Relaxed surfaces of Ni2Al6Pd6ZnAu3 (Cm)

Miller indices refer to the conventional cell with roughly a = 8.3 Å, b = 8.3 Å, c = 15.0 Å, beta = 98.0°. A slab's termination, or an adsorbate's site, needn't be the most stable one. Unless it was free, the lattice is the bulk crystal's, which may come from another functional.

A (001) slab (12 Al, 6 Au, 4 Ni, 12 Pd and 2 Zn atoms), relaxed in r2SCAN with the first 16 atoms held:
36
Lattice="5.8538 0 0 0.028 5.8538 0 0 0 27.4351" pbc="T T F"
Au 2.943 2.929 5.911
Au 2.922 0.002 5.956
Au 0.016 2.922 5.956
Zn 0.005 0.005 6.171
Pd 1.471 1.464 7.915
Pd 4.404 1.462 7.907
Pd 1.483 4.397 7.907
Pd 4.42 4.399 7.903
Al 0 0 9.425
Al 2.934 0 9.421
Al 0.014 2.934 9.421
Al 2.948 2.934 9.431
Pd 1.475 1.468 11.052
Pd 4.403 1.467 11.054
Pd 1.488 4.396 11.054
Pd 4.416 4.395 11.087
Al 0.008 0.008 12.702
Al 2.929 0.008 12.702
Al 0.022 2.929 12.702
Al 2.943 2.929 12.699
Ni 1.476 1.469 14.106
Ni 4.403 1.469 14.106
Ni 1.49 4.396 14.106
Ni 4.417 4.396 14.104
Al 0.006 0.006 15.5
Al 2.933 0.006 15.505
Al 0.02 2.933 15.505
Al 2.947 2.933 15.495
Pd 1.474 1.467 17.019
Pd 4.407 1.467 17.02
Pd 1.488 4.4 17.02
Pd 4.422 4.401 17.018
Zn 0.009 0.009 18.736
Au 2.932 0.007 18.964
Au 0.021 2.932 18.964
Au 2.949 2.934 19.008

A (001) slab with H added as an adsorbate (24 Al, 12 Au, 1 H, 8 Ni, 24 Pd and 4 Zn atoms), relaxed in r2SCAN with the first 40 atoms held:
73
Lattice="-5.8258 5.8538 0 -5.8819 -5.8538 0 0 0 27.4351" pbc="T T F"
Au -8.788 -2.92 5.932
Au -2.934 -2.92 5.932
Au -5.86 -2.918 5.976
Au -8.772 0.008 5.976
Au -2.918 0.008 5.976
Au -5.832 2.936 5.976
Zn -5.876 -5.848 6.202
Zn -5.848 0.006 6.202
Pd -7.328 -4.387 7.923
Pd -4.409 -4.388 7.922
Pd -10.248 -1.453 7.923
Pd -7.315 -1.454 7.928
Pd -4.394 -1.453 7.923
Pd -1.461 -1.454 7.928
Pd -7.3 1.467 7.923
Pd -4.381 1.465 7.922
Al -5.875 -5.847 9.443
Al -8.79 -2.922 9.447
Al -5.861 -2.922 9.438
Al -2.936 -2.922 9.447
Al -8.776 0.007 9.438
Al -5.847 0.007 9.443
Al -2.922 0.007 9.438
Al -5.833 2.932 9.438
Ni -7.334 -4.384 10.837
Ni -10.245 -1.459 10.837
Ni -7.32 -1.459 10.842
Ni -4.391 -1.459 10.837
Ni -1.466 -1.459 10.842
Ni -7.305 1.47 10.837
Ni -4.405 -4.384 10.853
Ni -4.377 1.47 10.853
Al -5.875 -5.847 12.231
Al -8.791 -2.924 12.234
Al -5.861 -2.924 12.231
Al -2.938 -2.924 12.234
Al -8.778 0.007 12.231
Al -5.847 0.007 12.231
Al -2.924 0.007 12.231
Al -5.833 2.93 12.231
Pd -1.464 -1.455 13.833
Pd -7.303 1.469 13.838
Pd -7.332 -4.387 13.886
Pd -4.406 -4.382 13.88
Pd -10.248 -1.456 13.879
Pd -7.318 -1.453 13.881
Pd -4.392 -1.458 13.878
Pd -4.38 1.471 13.882
Al -8.792 -2.918 15.5
Al -5.86 -2.918 15.511
Al -8.77 0.014 15.506
Al -5.856 0.015 15.503
Al -2.915 -0.001 15.506
Al -0.001 -0.001 15.503
Al -8.734 2.935 15.499
Al -5.86 2.936 15.515
Pd -7.33 -4.395 17.016
Pd -4.371 -1.461 17.017
Pd -7.315 -1.44 17.016
Pd -10.212 1.478 17.015
Pd -4.405 1.477 17.013
Pd -4.392 4.394 17.017
Pd -1.462 -1.439 17.059
Pd -7.303 1.455 17.059
Zn -5.841 -5.805 18.759
Zn -5.809 -0.03 18.759
Au -8.786 -2.918 19.009
Au -5.857 -2.916 18.968
Au -8.817 -0.024 18.977
Au -2.957 0.041 18.976
Au -5.779 2.927 19.049
Au -3.012 -2.919 19.111
H -7.286 2.929 19.959

A (001) slab with H added as an adsorbate (24 Al, 12 Au, 1 H, 8 Ni, 24 Pd and 4 Zn atoms), relaxed in r2SCAN with the first 32 atoms held:
73
Lattice="-5.8258 5.8538 0 -5.8819 -5.8538 0 0 0 27.4351" pbc="T T F"
Au -8.792 -2.925 5.911
Au -2.939 -2.925 5.911
Au -5.866 -2.931 5.956
Au -8.785 0.002 5.956
Au -2.931 0.002 5.956
Au -5.837 2.922 5.956
Zn -5.876 -5.848 6.171
Zn -5.848 0.005 6.171
Pd -7.332 -4.391 7.907
Pd -4.411 -4.39 7.915
Pd -10.252 -1.457 7.907
Pd -7.316 -1.455 7.903
Pd -4.398 -1.457 7.907
Pd -1.462 -1.455 7.903
Pd -7.304 1.462 7.907
Pd -4.383 1.464 7.915
Al -8.787 -2.919 9.431
Al -5.868 -2.92 9.421
Al -2.933 -2.919 9.431
Al -8.774 0 9.421
Al -5.854 0 9.425
Al -2.92 0 9.421
Al 0 0 9.425
Al -5.84 2.934 9.421
Pd -7.333 -4.387 11.054
Pd -4.407 -4.386 11.052
Pd -10.248 -1.458 11.054
Pd -7.319 -1.459 11.087
Pd -4.394 -1.458 11.054
Pd -1.466 -1.459 11.087
Pd -7.305 1.467 11.054
Pd -4.379 1.468 11.052
Al -5.873 -5.843 12.696
Al -8.79 -2.925 12.698
Al -5.864 -2.925 12.701
Al -2.942 -2.925 12.691
Al -8.781 0.003 12.696
Al -5.845 0.003 12.696
Al -2.927 0.011 12.696
Al -5.829 2.929 12.694
Ni -7.334 -4.39 14.11
Ni -4.405 -4.383 14.104
Ni -10.249 -1.461 14.101
Ni -7.32 -1.455 14.108
Ni -4.391 -1.462 14.104
Ni -1.466 -1.458 14.072
Ni -7.306 1.467 14.074
Ni -4.381 1.47 14.102
Al -8.794 -2.922 15.49
Al -5.862 -2.923 15.499
Al -11.705 -0.001 15.49
Al -8.775 0.007 15.492
Al -5.852 0.01 15.489
Al -2.92 0.002 15.493
Al -8.742 2.932 15.486
Al -5.852 2.932 15.499
Pd -4.373 -1.466 17.007
Pd -7.317 -1.445 17.004
Pd -1.464 -1.442 17.032
Pd -10.213 1.475 17.007
Pd -7.304 1.452 17.034
Pd -4.406 1.475 17.009
Pd -1.449 1.455 17.006
Pd -4.391 4.388 17.011
Zn -5.846 -5.816 18.732
Zn -5.818 -0.027 18.731
Au -8.785 -2.922 18.994
Au -5.855 -2.922 18.953
Au -8.804 -0.022 18.959
Au -2.953 0.032 18.958
Au -5.786 2.931 19.035
Au -3.01 -2.923 19.097
H -7.289 2.932 19.954

A (001) slab with H added as an adsorbate (24 Al, 12 Au, 1 H, 8 Ni, 24 Pd and 4 Zn atoms), relaxed in r2SCAN with the first 40 atoms held:
73
Lattice="-5.8258 5.8538 0 -5.8819 -5.8538 0 0 0 27.4351" pbc="T T F"
Au -8.788 -2.92 5.932
Au -2.934 -2.92 5.932
Au -5.86 -2.918 5.976
Au -8.772 0.008 5.976
Au -2.918 0.008 5.976
Au -5.832 2.936 5.976
Zn -5.876 -5.848 6.202
Zn -5.848 0.006 6.202
Pd -7.328 -4.387 7.923
Pd -4.409 -4.388 7.922
Pd -10.248 -1.453 7.923
Pd -7.315 -1.454 7.928
Pd -4.394 -1.453 7.923
Pd -1.461 -1.454 7.928
Pd -7.3 1.467 7.923
Pd -4.381 1.465 7.922
Al -5.875 -5.847 9.443
Al -8.79 -2.922 9.447
Al -5.861 -2.922 9.438
Al -2.936 -2.922 9.447
Al -8.776 0.007 9.438
Al -5.847 0.007 9.443
Al -2.922 0.007 9.438
Al -5.833 2.932 9.438
Ni -7.334 -4.384 10.837
Ni -10.245 -1.459 10.837
Ni -7.32 -1.459 10.842
Ni -4.391 -1.459 10.837
Ni -1.466 -1.459 10.842
Ni -7.305 1.47 10.837
Ni -4.405 -4.384 10.853
Ni -4.377 1.47 10.853
Al -5.875 -5.847 12.231
Al -8.791 -2.924 12.234
Al -5.861 -2.924 12.231
Al -2.938 -2.924 12.234
Al -8.778 0.007 12.231
Al -5.847 0.007 12.231
Al -2.924 0.007 12.231
Al -5.833 2.93 12.231
Pd -7.319 -1.464 13.848
Pd -7.335 -4.388 13.884
Pd -10.247 -1.457 13.873
Pd -4.4 -1.457 13.877
Pd -1.469 -1.457 13.877
Pd -10.232 1.465 13.877
Pd -7.306 1.472 13.854
Pd -4.385 1.464 13.879
Al -5.861 -2.933 15.509
Al -2.948 -2.911 15.495
Al -11.698 0.002 15.513
Al -8.755 0.001 15.505
Al -5.868 0.001 15.509
Al -2.939 0.002 15.522
Al -5.833 2.941 15.507
Al -2.919 2.92 15.494
Pd -7.314 -1.484 17.011
Pd -4.442 -1.451 17.04
Pd -1.469 -1.454 17.014
Pd -10.206 -1.437 17.026
Pd -10.193 1.441 17.023
Pd -7.3 1.489 17.007
Pd -4.426 1.457 17.033
Pd -1.456 1.459 17.014
Zn -11.633 0.001 18.751
Zn -5.857 0.013 18.83
Au -5.855 -3.018 18.971
Au -2.94 -2.883 19.01
Au -8.76 0.003 19.044
Au -2.961 0.003 18.976
Au -2.916 2.886 19.011
Au -5.826 3.016 18.969
H -7.285 0.001 19.953

A (001) slab with H added as an adsorbate (24 Al, 12 Au, 1 H, 8 Ni, 24 Pd and 4 Zn atoms), relaxed in r2SCAN with the first 40 atoms held:
73
Lattice="-5.8258 5.8538 0 -5.8819 -5.8538 0 0 0 27.4351" pbc="T T F"
Au -8.788 -2.92 5.932
Au -2.934 -2.92 5.932
Au -5.86 -2.918 5.976
Au -8.772 0.008 5.976
Au -2.918 0.008 5.976
Au -5.832 2.936 5.976
Zn -5.876 -5.848 6.202
Zn -5.848 0.006 6.202
Pd -7.328 -4.387 7.923
Pd -4.409 -4.388 7.922
Pd -10.248 -1.453 7.923
Pd -7.315 -1.454 7.928
Pd -4.394 -1.453 7.923
Pd -1.461 -1.454 7.928
Pd -7.3 1.467 7.923
Pd -4.381 1.465 7.922
Al -5.875 -5.847 9.443
Al -8.79 -2.922 9.447
Al -5.861 -2.922 9.438
Al -2.936 -2.922 9.447
Al -8.776 0.007 9.438
Al -5.847 0.007 9.443
Al -2.922 0.007 9.438
Al -5.833 2.932 9.438
Ni -7.334 -4.384 10.837
Ni -10.245 -1.459 10.837
Ni -7.32 -1.459 10.842
Ni -4.391 -1.459 10.837
Ni -1.466 -1.459 10.842
Ni -7.305 1.47 10.837
Ni -4.405 -4.384 10.853
Ni -4.377 1.47 10.853
Al -5.875 -5.847 12.231
Al -8.791 -2.924 12.234
Al -5.861 -2.924 12.231
Al -2.938 -2.924 12.234
Al -8.778 0.007 12.231
Al -5.847 0.007 12.231
Al -2.924 0.007 12.231
Al -5.833 2.93 12.231
Pd -7.337 -4.388 13.891
Pd -4.409 -4.386 13.868
Pd -10.249 -1.458 13.866
Pd -7.318 -1.458 13.857
Pd -4.391 -1.456 13.89
Pd -1.469 -1.455 13.883
Pd -7.304 1.468 13.864
Pd -4.377 1.465 13.892
Al -8.79 -2.911 15.5
Al -5.865 -2.919 15.498
Al -11.694 0.003 15.506
Al -8.775 0.003 15.524
Al -5.863 0.003 15.507
Al -2.922 0.003 15.523
Al -8.762 2.924 15.5
Al -5.837 2.931 15.497
Pd -7.323 -4.381 17.014
Pd -4.407 -1.462 17.018
Pd -10.242 -1.445 17.024
Pd -7.326 -1.445 17.027
Pd -10.227 1.454 17.02
Pd -7.312 1.455 17.026
Pd -4.393 1.471 17.014
Pd -7.28 4.39 17.015
Zn -11.681 0.007 18.761
Zn -5.879 0.005 18.758
Au -5.864 -2.924 18.96
Au -2.937 -2.888 19.014
Au -2.913 0.005 18.963
Au -5.836 2.93 18.96
Au -2.91 2.895 19.014
Au -8.804 0.006 19.101
H -8.743 0.006 20.696

A (001) slab with O added as an adsorbate (24 Al, 12 Au, 8 Ni, 1 O, 24 Pd and 4 Zn atoms), relaxed in r2SCAN with the first 40 atoms held:
73
Lattice="-5.8258 5.8538 0 -5.8819 -5.8538 0 0 0 27.4351" pbc="T T F"
Au -8.788 -2.92 5.932
Au -2.934 -2.92 5.932
Au -5.86 -2.918 5.976
Au -8.772 0.008 5.976
Au -2.918 0.008 5.976
Au -5.832 2.936 5.976
Zn -5.876 -5.848 6.202
Zn -5.848 0.006 6.202
Pd -7.328 -4.387 7.923
Pd -4.409 -4.388 7.922
Pd -10.248 -1.453 7.923
Pd -7.315 -1.454 7.928
Pd -4.394 -1.453 7.923
Pd -1.461 -1.454 7.928
Pd -7.3 1.467 7.923
Pd -4.381 1.465 7.922
Al -5.875 -5.847 9.443
Al -8.79 -2.922 9.447
Al -5.861 -2.922 9.438
Al -2.936 -2.922 9.447
Al -8.776 0.007 9.438
Al -5.847 0.007 9.443
Al -2.922 0.007 9.438
Al -5.833 2.932 9.438
Ni -7.334 -4.384 10.837
Ni -10.245 -1.459 10.837
Ni -7.32 -1.459 10.842
Ni -4.391 -1.459 10.837
Ni -1.466 -1.459 10.842
Ni -7.305 1.47 10.837
Ni -4.405 -4.384 10.853
Ni -4.377 1.47 10.853
Al -5.875 -5.847 12.231
Al -8.791 -2.924 12.234
Al -5.861 -2.924 12.231
Al -2.938 -2.924 12.234
Al -8.778 0.007 12.231
Al -5.847 0.007 12.231
Al -2.924 0.007 12.231
Al -5.833 2.93 12.231
Pd -7.334 -4.385 13.866
Pd -4.412 -4.391 13.879
Pd -10.247 -1.459 13.865
Pd -7.318 -1.457 13.869
Pd -4.399 -1.455 13.872
Pd -1.463 -1.456 13.871
Pd -7.302 1.462 13.872
Pd -4.375 1.472 13.891
Al -5.873 -5.844 15.525
Al -8.791 -2.922 15.507
Al -5.879 -2.915 15.516
Al -2.93 -2.915 15.478
Al -8.77 -0.011 15.515
Al -5.858 -0.004 15.524
Al -2.916 0.01 15.515
Al -5.83 2.938 15.515
Pd -7.317 -4.387 17.031
Pd -4.378 -4.357 16.96
Pd -4.4 -1.464 16.998
Pd -10.248 -1.442 17.031
Pd -1.449 -1.442 17.002
Pd -7.311 1.461 16.998
Pd -4.384 1.463 17.011
Pd -7.342 -1.481 17.051
Zn -5.999 -0.143 18.77
Zn -0.258 -0.257 18.948
Au -5.755 -2.877 19.012
Au -2.825 -2.811 19.006
Au -2.985 0.026 18.967
Au -8.731 0.113 19.012
Au -5.815 2.868 18.967
Au -2.912 2.927 18.994
O -4.944 -4.921 19.676

A (001) slab with O added as an adsorbate (24 Al, 12 Au, 8 Ni, 1 O, 24 Pd and 4 Zn atoms), relaxed in r2SCAN with the first 32 atoms held:
73
Lattice="-5.8258 5.8538 0 -5.8819 -5.8538 0 0 0 27.4351" pbc="T T F"
Au -8.792 -2.925 5.911
Au -2.939 -2.925 5.911
Au -5.866 -2.931 5.956
Au -8.785 0.002 5.956
Au -2.931 0.002 5.956
Au -5.837 2.922 5.956
Zn -5.876 -5.848 6.171
Zn -5.848 0.005 6.171
Pd -7.332 -4.391 7.907
Pd -4.411 -4.39 7.915
Pd -10.252 -1.457 7.907
Pd -7.316 -1.455 7.903
Pd -4.398 -1.457 7.907
Pd -1.462 -1.455 7.903
Pd -7.304 1.462 7.907
Pd -4.383 1.464 7.915
Al -8.787 -2.919 9.431
Al -5.868 -2.92 9.421
Al -2.933 -2.919 9.431
Al -8.774 0 9.421
Al -5.854 0 9.425
Al -2.92 0 9.421
Al 0 0 9.425
Al -5.84 2.934 9.421
Pd -7.333 -4.387 11.054
Pd -4.407 -4.386 11.052
Pd -10.248 -1.458 11.054
Pd -7.319 -1.459 11.087
Pd -4.394 -1.458 11.054
Pd -1.466 -1.459 11.087
Pd -7.305 1.467 11.054
Pd -4.379 1.468 11.052
Al -5.875 -5.847 12.698
Al -8.793 -2.925 12.695
Al -5.862 -2.923 12.701
Al -2.937 -2.923 12.697
Al -8.777 0.006 12.701
Al -5.849 0.004 12.703
Al -2.925 0.005 12.698
Al -5.835 2.929 12.698
Ni -7.335 -4.387 14.092
Ni -4.408 -4.387 14.099
Ni -10.248 -1.46 14.092
Ni -7.325 -1.464 14.109
Ni -4.393 -1.456 14.103
Ni -1.462 -1.455 14.105
Ni -7.302 1.467 14.103
Ni -4.379 1.467 14.101
Al -5.88 -5.852 15.509
Al -8.788 -2.92 15.49
Al -5.87 -2.928 15.498
Al -2.938 -2.924 15.478
Al -8.782 -0.002 15.498
Al -5.846 0.008 15.504
Al -2.925 0.015 15.503
Al -5.825 2.929 15.503
Pd -4.422 -4.401 16.987
Pd -7.314 -1.453 17.005
Pd -4.388 -1.456 16.988
Pd -1.482 -1.475 16.974
Pd -7.303 1.473 16.988
Pd -4.362 1.485 17.016
Pd -1.453 1.455 17.016
Pd -4.378 4.393 17.016
Zn -5.699 0.155 18.745
Zn -5.631 -5.604 18.911
Au -5.889 -2.875 18.947
Au -8.729 -0.021 18.947
Au -3.052 -3.037 18.997
Au -3.007 -0.099 19.005
Au -5.939 2.847 19.005
Au -2.916 2.924 18.972
O -0.954 -0.949 19.607

A (001) slab (24 Al, 12 Au, 8 Ni, 24 Pd and 4 Zn atoms), relaxed in r2SCAN with the first 40 atoms held:
72
Lattice="-5.8258 5.8538 0 -5.8819 -5.8538 0 0 0 27.4351" pbc="T T F"
Au -8.788 -2.92 5.932
Au -2.934 -2.92 5.932
Au -5.86 -2.918 5.976
Au -8.772 0.008 5.976
Au -2.918 0.008 5.976
Au -5.832 2.936 5.976
Zn -5.876 -5.848 6.202
Zn -5.848 0.006 6.202
Pd -7.328 -4.387 7.923
Pd -4.409 -4.388 7.922
Pd -10.248 -1.453 7.923
Pd -7.315 -1.454 7.928
Pd -4.394 -1.453 7.923
Pd -1.461 -1.454 7.928
Pd -7.3 1.467 7.923
Pd -4.381 1.465 7.922
Al -5.875 -5.847 9.443
Al -8.79 -2.922 9.447
Al -5.861 -2.922 9.438
Al -2.936 -2.922 9.447
Al -8.776 0.007 9.438
Al -5.847 0.007 9.443
Al -2.922 0.007 9.438
Al -5.833 2.932 9.438
Ni -7.334 -4.384 10.837
Ni -10.245 -1.459 10.837
Ni -7.32 -1.459 10.842
Ni -4.391 -1.459 10.837
Ni -1.466 -1.459 10.842
Ni -7.305 1.47 10.837
Ni -4.405 -4.384 10.853
Ni -4.377 1.47 10.853
Al -5.875 -5.847 12.231
Al -8.791 -2.924 12.234
Al -5.861 -2.924 12.231
Al -2.938 -2.924 12.234
Al -8.778 0.007 12.231
Al -5.847 0.007 12.231
Al -2.924 0.007 12.231
Al -5.833 2.93 12.231
Pd -7.332 -4.384 13.872
Pd -4.406 -4.385 13.875
Pd -10.245 -1.456 13.872
Pd -7.317 -1.456 13.866
Pd -4.392 -1.457 13.872
Pd -1.463 -1.456 13.866
Pd -7.304 1.469 13.872
Pd -4.378 1.469 13.875
Al -5.877 -5.849 15.503
Al -8.789 -2.92 15.5
Al -5.863 -2.92 15.51
Al -2.935 -2.921 15.5
Al -8.775 0.005 15.51
Al -5.849 0.005 15.503
Al -2.92 0.005 15.509
Al -5.835 2.934 15.51
Pd -7.328 -4.39 17.025
Pd -4.412 -4.39 17.023
Pd -10.251 -1.453 17.025
Pd -7.314 -1.453 17.024
Pd -4.396 -1.453 17.025
Pd -1.461 -1.454 17.024
Pd -7.3 1.465 17.024
Pd -4.383 1.464 17.022
Zn -5.879 -5.85 18.764
Zn -5.847 0.008 18.763
Au -8.789 -2.921 19.019
Au -5.863 -2.919 18.976
Au -2.937 -2.923 19.019
Au -8.774 0.005 18.977
Au -2.919 0.006 18.977
Au -5.834 2.934 18.977
